Relaxed structures: Fm-3m NbN(100) on P6/mmm CoSn(10-10)

7 cells of NbN(100) on 3 of CoSn(10-10), with [013] along [1-213]; the film is strained by +0.7% and −4.2% in the plane and +0.9% along its normal. The learned potential PET-MAD placed the film on the substrate, for up to three pairs of terminations. DFT then relaxed up to 6 Å on each side of the interface, with the rest of the substrate held and the rest of the film rigid, and the same atoms of each slab alone.

The interface (27 Co, 42 N, 42 Nb and 27 Sn atoms), relaxed in r2SCAN+rVV10:
138
Lattice="4.1743 5.2309 0 -8.3486 5.2309 0 0 0 40.32" pbc="T T F"
Sn -6.265 5.23 7.259
Sn -2.09 5.23 7.259
Sn 2.084 5.23 7.259
Co -0.002 1.232 8.191
Co -4.178 3.998 8.191
Co -0.004 3.998 8.191
Co -4.177 6.463 8.191
Co -0.002 6.463 8.191
Co -4.178 9.229 8.191
Sn -2.09 2.615 8.688
Sn 2.085 2.615 8.688
Sn -2.09 7.846 8.688
Co -4.176 2.618 10.297
Co -0.002 2.618 10.297
Co -4.176 7.849 10.297
Sn -8.343 5.232 10.384
Sn -4.169 5.232 10.384
Sn 0.006 5.232 10.384
Sn -2.088 2.616 11.797
Sn 2.086 2.616 11.797
Sn -2.088 7.847 11.797
Co 0 1.308 12.589
Co -4.174 3.923 12.589
Co 0 3.923 12.589
Co -4.174 6.539 12.589
Co 0 6.539 12.589
Co -4.174 9.154 12.589
Sn -6.261 5.231 13.344
Sn -2.087 5.231 13.344
Sn 2.087 5.231 13.344
Sn -4.172 2.622 14.84
Sn -0.001 2.617 14.789
Co -0.004 5.26 14.845
Sn -4.175 7.843 14.833
Co -4.171 10.435 14.843
Co -4.173 5.23 14.883
Sn -2.087 5.21 16.396
Sn 2.087 5.234 16.374
Sn -6.26 5.253 16.395
Co -0.006 1.364 16.984
Co 0.006 3.874 16.987
Co -4.178 3.903 17.126
Co -4.162 6.573 17.103
Co -0.013 6.581 17.09
Co -4.157 9.112 17.084
Sn -2.074 7.85 18.004
Sn -6.145 7.827 18.126
Sn -2.223 2.628 18.167
Sn -0.104 0.088 19.137
Co 0.001 2.618 19.153
Sn 0.066 5.145 19.154
Sn -4.139 5.241 19.337
Co -4.02 7.92 19.586
Co -0.173 7.745 19.682
Nb 0.053 2.6 21.304
N -3.553 8.177 21.389
N -0.518 7.529 21.534
Nb -2.379 6.447 21.782
N 1.752 3.714 21.95
Nb -5.931 4.04 21.858
N -1.093 4.448 21.871
Nb 3.723 4.725 21.934
N -7.127 6.015 21.875
N -1.625 1.459 21.961
Nb -2.807 3.281 21.971
N -4.108 5.195 22.031
Nb 0.584 5.707 21.952
Nb -5.334 7.09 21.964
Nb -3.495 8.215 23.844
Nb -0.51 7.366 23.896
Nb 1.865 3.654 24.04
Nb -1.102 4.485 24.014
Nb -7.055 5.87 24.03
Nb -1.771 1.642 24.082
N -3.011 3.475 24.121
N -5.844 3.998 24.074
Nb -4.251 5.343 24.096
N -2.353 6.319 24.066
N 0.086 2.573 24.154
N 3.604 4.871 24.166
N 0.748 5.541 24.192
N -5.331 7.16 24.193
N -3.478 8.152 26.087
N -0.559 7.521 26.18
N -1.618 1.331 26.316
N 1.826 3.724 26.349
N -1.16 4.588 26.287
N -4.048 5.124 26.329
N -7.17 6.075 26.299
Nb -0.06 2.71 26.384
Nb -2.827 3.23 26.364
Nb -5.965 4.192 26.396
Nb 0.661 5.71 26.44
Nb -2.342 6.398 26.419
Nb -4.608 9.917 26.42
Nb -5.269 7.027 26.45
Nb -1.728 1.472 28.553
N 0.06 2.592 28.553
N -2.922 3.34 28.553
Nb 1.85 3.714 28.553
N -5.904 4.087 28.553
Nb -1.132 4.461 28.553
N 3.638 4.834 28.553
Nb -4.114 5.208 28.553
N 0.656 5.581 28.553
Nb -7.095 5.956 28.553
N -2.326 6.329 28.553
N -5.307 7.076 28.553
Nb -0.536 7.45 28.553
Nb -3.517 8.198 28.553
N -1.729 1.474 30.725
N 1.849 3.716 30.725
N -1.133 4.463 30.725
N -4.114 5.21 30.725
N -7.096 5.958 30.725
N -0.536 7.452 30.725
N -3.518 8.2 30.725
Nb 0.06 2.596 30.942
Nb -2.922 3.343 30.942
Nb -5.903 4.091 30.942
Nb 3.638 4.838 30.942
Nb 0.656 5.585 30.942
Nb -2.325 6.332 30.942
Nb -5.307 7.08 30.942
Nb -1.724 1.471 32.867
Nb 1.854 3.713 32.867
Nb -1.128 4.46 32.867
Nb -4.11 5.207 32.867
Nb -7.091 5.954 32.867
Nb -0.532 7.449 32.867
Nb -3.513 8.196 32.867
N 0.065 2.593 33.163
N -2.917 3.34 33.163
N -5.898 4.087 33.163
N 3.643 4.835 33.163
N 0.661 5.582 33.163
N -2.321 6.329 33.163
N -5.302 7.077 33.163

The slab of P6/mmm CoSn(10-10) alone (27 Co and 27 Sn atoms), relaxed in r2SCAN+rVV10:
54
Lattice="4.1743 5.2309 0 -8.3486 5.2309 0 0 0 25.6" pbc="T T F"
Sn -6.265 5.23 6.77
Sn -2.09 5.23 6.77
Sn 2.084 5.23 6.77
Co -0.002 1.232 7.703
Co -4.178 3.998 7.703
Co -0.004 3.998 7.703
Co -4.177 6.463 7.703
Co -0.002 6.463 7.703
Co -4.178 9.229 7.703
Sn -2.09 2.615 8.199
Sn 2.085 2.615 8.199
Sn -2.09 7.846 8.199
Co -4.176 2.618 9.809
Co -0.002 2.618 9.809
Co -4.176 7.849 9.809
Sn -8.343 5.232 9.896
Sn -4.169 5.232 9.896
Sn 0.006 5.232 9.896
Sn -2.088 2.616 11.309
Sn 2.086 2.616 11.309
Sn -2.088 7.847 11.309
Co 0 1.308 12.101
Co -4.174 3.923 12.101
Co 0 3.923 12.101
Co -4.174 6.539 12.101
Co 0 6.539 12.101
Co -4.174 9.154 12.101
Sn -6.261 5.231 12.856
Sn -2.087 5.231 12.856
Sn 2.087 5.231 12.856
Sn -4.174 2.615 14.349
Sn 0 2.615 14.349
Sn -4.174 7.846 14.349
Co 0.001 0 14.36
Co -4.174 5.231 14.36
Co 0.001 5.231 14.36
Sn -6.26 5.229 15.896
Sn -2.086 5.229 15.896
Sn 2.088 5.229 15.896
Co 0.001 1.335 16.59
Co -4.173 3.892 16.59
Co 0.002 3.892 16.59
Co -4.173 6.566 16.59
Co 0.001 6.566 16.59
Co -4.173 9.123 16.59
Sn -2.086 2.613 17.534
Sn -6.26 7.844 17.534
Sn -2.086 7.844 17.534
Co 0.002 2.613 18.815
Sn -8.345 5.229 18.822
Sn -4.171 5.229 18.822
Sn 0.003 5.229 18.822
Co -4.173 7.844 18.815
Co 0.002 7.844 18.815

The strained slab of Fm-3m NbN(100) alone (42 N and 42 Nb atoms), relaxed in r2SCAN+rVV10:
84
Lattice="4.1743 5.2309 0 -8.3486 5.2309 0 0 0 25.6" pbc="T T F"
N -1.772 1.476 7.02
N 1.792 3.749 7.016
N -1.199 4.51 6.986
N -4.165 5.223 7.039
N -7.163 6.017 7.021
N -0.596 7.502 7.044
N -3.563 8.215 6.978
Nb -0.021 2.659 7.36
Nb -2.952 3.344 7.369
Nb -5.984 4.151 7.369
Nb 3.607 4.837 7.358
Nb 0.592 5.619 7.366
Nb -2.383 6.366 7.358
Nb -5.357 7.111 7.363
Nb -1.858 1.602 9.326
Nb 1.808 3.723 9.3
Nb -1.168 4.454 9.324
Nb -4.238 5.326 9.316
Nb -7.082 5.888 9.333
Nb -0.507 7.377 9.328
Nb -3.593 8.277 9.319
N 0.036 2.562 9.482
N -3.036 3.471 9.508
N -5.893 4.015 9.501
N 3.547 4.933 9.484
N 0.644 5.54 9.52
N -2.381 6.365 9.477
N -5.382 7.15 9.524
N -1.856 1.611 11.58
N 1.805 3.716 11.56
N -1.18 4.48 11.62
N -4.226 5.33 11.568
N -7.099 5.908 11.603
N -0.522 7.377 11.589
N -3.602 8.291 11.596
Nb 0.026 2.535 11.814
Nb -3.075 3.499 11.822
Nb -5.87 3.997 11.812
Nb 3.516 4.99 11.815
Nb 0.685 5.533 11.825
Nb -2.401 6.408 11.818
Nb -5.39 7.161 11.836
Nb -1.76 1.467 13.927
N 0.028 2.587 13.928
N -2.954 3.335 13.928
Nb 1.818 3.709 13.927
N -5.936 4.082 13.928
Nb -1.164 4.456 13.927
N 3.606 4.829 13.928
Nb -4.146 5.203 13.927
N 0.624 5.577 13.928
Nb -7.127 5.951 13.927
N -2.358 6.324 13.928
N -5.339 7.071 13.928
Nb -0.568 7.445 13.927
Nb -3.549 8.193 13.927
N -1.761 1.469 16.1
N 1.817 3.711 16.1
N -1.165 4.458 16.1
N -4.146 5.206 16.1
N -7.128 5.953 16.1
N -0.568 7.447 16.1
N -3.55 8.195 16.1
Nb 0.028 2.591 16.317
Nb -2.954 3.338 16.317
Nb -5.936 4.086 16.317
Nb 3.606 4.833 16.317
Nb 0.624 5.58 16.317
Nb -2.358 6.328 16.317
Nb -5.339 7.075 16.317
Nb -1.756 1.466 18.242
Nb 1.822 3.708 18.242
Nb -1.16 4.455 18.242
Nb -4.142 5.202 18.242
Nb -7.123 5.949 18.242
Nb -0.564 7.444 18.242
Nb -3.545 8.191 18.242
N 0.033 2.588 18.538
N -2.949 3.335 18.538
N -5.931 4.082 18.538
N 3.611 4.83 18.538
N 0.629 5.577 18.538
N -2.353 6.324 18.538
N -5.334 7.072 18.538

The interface (27 Co, 42 N, 42 Nb and 27 Sn atoms), relaxed in r2SCAN+rVV10:
138
Lattice="4.1743 5.2309 0 -8.3486 5.2309 0 0 0 40.32" pbc="T T F"
Co -0.004 0.004 7.414
Sn -4.174 2.62 7.389
Sn 0 2.62 7.389
Co -4.178 5.235 7.414
Co -0.004 5.235 7.414
Sn -4.174 7.851 7.389
Sn -6.265 5.232 8.714
Sn -2.091 5.232 8.714
Sn 2.084 5.232 8.714
Co -0.001 1.281 9.627
Co -4.177 3.952 9.628
Co -0.003 3.953 9.628
Co -4.175 6.512 9.627
Co -0.001 6.512 9.627
Co -4.177 9.183 9.628
Sn -2.088 2.617 10.334
Sn 2.086 2.617 10.334
Sn -2.088 7.848 10.334
Co -4.174 2.619 11.864
Co 0 2.619 11.864
Sn -8.345 5.233 11.874
Sn -4.171 5.233 11.874
Sn 0.004 5.233 11.874
Co -4.174 7.85 11.864
Sn -2.087 2.615 13.365
Sn 2.087 2.616 13.365
Sn -2.087 7.846 13.365
Co 0 1.308 14.12
Co -4.174 3.923 14.12
Co 0 3.923 14.12
Co -4.174 6.539 14.12
Co 0 6.539 14.12
Co -4.174 9.154 14.12
Sn -6.261 5.231 14.885
Sn -2.089 5.236 14.89
Sn 2.09 5.226 14.89
Sn -4.17 2.65 16.334
Sn -0.004 2.582 16.334
Co 0 5.231 16.372
Co -4.165 5.269 16.402
Sn -4.174 7.847 16.408
Co -4.183 10.425 16.402
Sn -6.261 5.231 17.913
Sn -2.103 5.219 17.935
Sn 2.103 5.242 17.934
Co -0.019 3.865 18.487
Co 0.018 6.596 18.487
Co 0.045 1.222 18.748
Co -4.22 4.008 18.747
Co -4.249 6.503 18.809
Co -4.099 9.189 18.807
Sn 2.057 2.669 19.216
Sn -2.057 7.794 19.216
Sn -2.088 2.615 19.288
Nb -4.71 4.879 20.993
Nb -7.813 5.579 20.992
Nb -4.176 7.843 21.198
N -0.001 5.226 21.525
N -0.502 2.1 21.825
N -3.673 3.124 21.823
Nb 1.117 3.396 21.827
Nb -1.742 4.048 21.835
N 3.073 4.531 21.824
N -3.073 5.926 21.824
Nb 1.742 6.405 21.834
N -5.986 6.611 21.78
Nb -1.115 7.058 21.825
N -2.363 9.073 21.78
N -4.178 7.844 23.612
Nb 0.002 5.221 23.787
Nb -0.67 2.335 23.914
Nb -3.503 2.889 23.911
Nb 3.099 4.413 23.942
Nb -3.101 6.045 23.944
Nb -5.927 6.707 23.918
Nb -2.417 8.968 23.908
N 1.223 3.361 24.006
N -4.78 4.798 24.038
N -7.741 5.65 24.04
N -1.217 7.086 24.002
N -1.855 4.22 24.053
N 1.853 6.235 24.054
Nb -4.174 7.839 25.905
N -0.004 5.232 26.063
N -0.519 2.125 26.166
N -3.653 3.096 26.165
N 2.997 4.491 26.221
N -2.995 5.96 26.221
N -6.015 6.888 26.225
N -2.336 8.8 26.22
Nb 1.12 3.455 26.325
Nb -1.742 4.004 26.29
Nb -4.911 4.972 26.251
Nb -7.611 5.481 26.251
Nb 1.742 6.45 26.293
Nb -1.126 7.01 26.324
Nb -0.589 2.233 28.43
Nb -3.571 2.98 28.43
N 1.199 3.353 28.431
N -1.783 4.1 28.431
Nb 2.989 4.475 28.43
N -4.765 4.848 28.431
Nb 0.007 5.222 28.43
N -7.746 5.595 28.431
Nb -2.975 5.969 28.43
N 1.795 6.342 28.431
Nb -5.956 6.716 28.43
N -1.187 7.09 28.431
N -4.168 7.837 28.431
Nb -2.378 8.958 28.43
N -0.59 2.235 30.603
N -3.572 2.982 30.603
N 2.988 4.477 30.603
N 0.006 5.224 30.603
N -2.975 5.971 30.603
N -5.957 6.719 30.603
N -2.379 8.961 30.603
Nb 1.199 3.357 30.82
Nb -1.783 4.104 30.82
Nb -4.764 4.851 30.82
Nb -7.746 5.599 30.82
Nb 1.795 6.346 30.82
Nb -1.186 7.093 30.82
Nb -4.168 7.84 30.82
Nb -0.585 2.232 32.745
Nb -3.567 2.979 32.745
Nb 2.993 4.473 32.745
Nb 0.011 5.221 32.745
Nb -2.971 5.968 32.745
Nb -5.952 6.715 32.745
Nb -2.374 8.957 32.745
N 1.204 3.354 33.041
N -1.778 4.101 33.041
N -4.759 4.848 33.041
N -7.741 5.596 33.041
N 1.8 6.343 33.041
N -1.181 7.09 33.041
N -4.163 7.837 33.041

The slab of P6/mmm CoSn(10-10) alone (27 Co and 27 Sn atoms), relaxed in r2SCAN+rVV10:
54
Lattice="4.1743 5.2309 0 -8.3486 5.2309 0 0 0 25.6" pbc="T T F"
Co -0.004 0.004 6.794
Sn -4.174 2.62 6.769
Sn 0 2.62 6.769
Co -4.178 5.235 6.794
Co -0.004 5.235 6.794
Sn -4.174 7.851 6.769
Sn -6.265 5.232 8.094
Sn -2.091 5.232 8.094
Sn 2.084 5.232 8.094
Co -0.001 1.281 9.007
Co -4.177 3.952 9.007
Co -0.003 3.953 9.007
Co -4.175 6.512 9.007
Co -0.001 6.512 9.007
Co -4.177 9.183 9.007
Sn -2.088 2.617 9.714
Sn 2.086 2.617 9.714
Sn -2.088 7.848 9.714
Co -4.174 2.619 11.244
Co 0 2.619 11.244
Co -4.174 7.85 11.244
Sn -8.345 5.233 11.254
Sn -4.171 5.233 11.254
Sn 0.004 5.233 11.254
Sn -2.087 2.615 12.744
Sn 2.087 2.616 12.744
Sn -2.087 7.846 12.744
Co 0 1.308 13.499
Co -4.174 3.923 13.499
Co 0 3.923 13.499
Co -4.174 6.539 13.499
Co 0 6.539 13.499
Co -4.174 9.154 13.499
Sn -6.261 5.231 14.306
Sn -2.087 5.231 14.306
Sn 2.087 5.231 14.306
Sn -4.174 2.615 15.682
Sn 0 2.615 15.682
Sn -4.174 7.846 15.682
Co 0 0 15.811
Co -4.174 5.231 15.811
Co 0 5.231 15.811
Sn -6.261 5.23 17.407
Sn -2.087 5.23 17.407
Sn 2.088 5.23 17.407
Co 0.003 1.399 17.885
Co -4.176 3.831 17.885
Co -0.001 3.831 17.885
Co -4.172 6.63 17.885
Co 0.003 6.63 17.885
Co -4.176 9.062 17.885
Sn -2.086 2.615 18.751
Sn 2.088 2.615 18.751
Sn -2.086 7.846 18.751
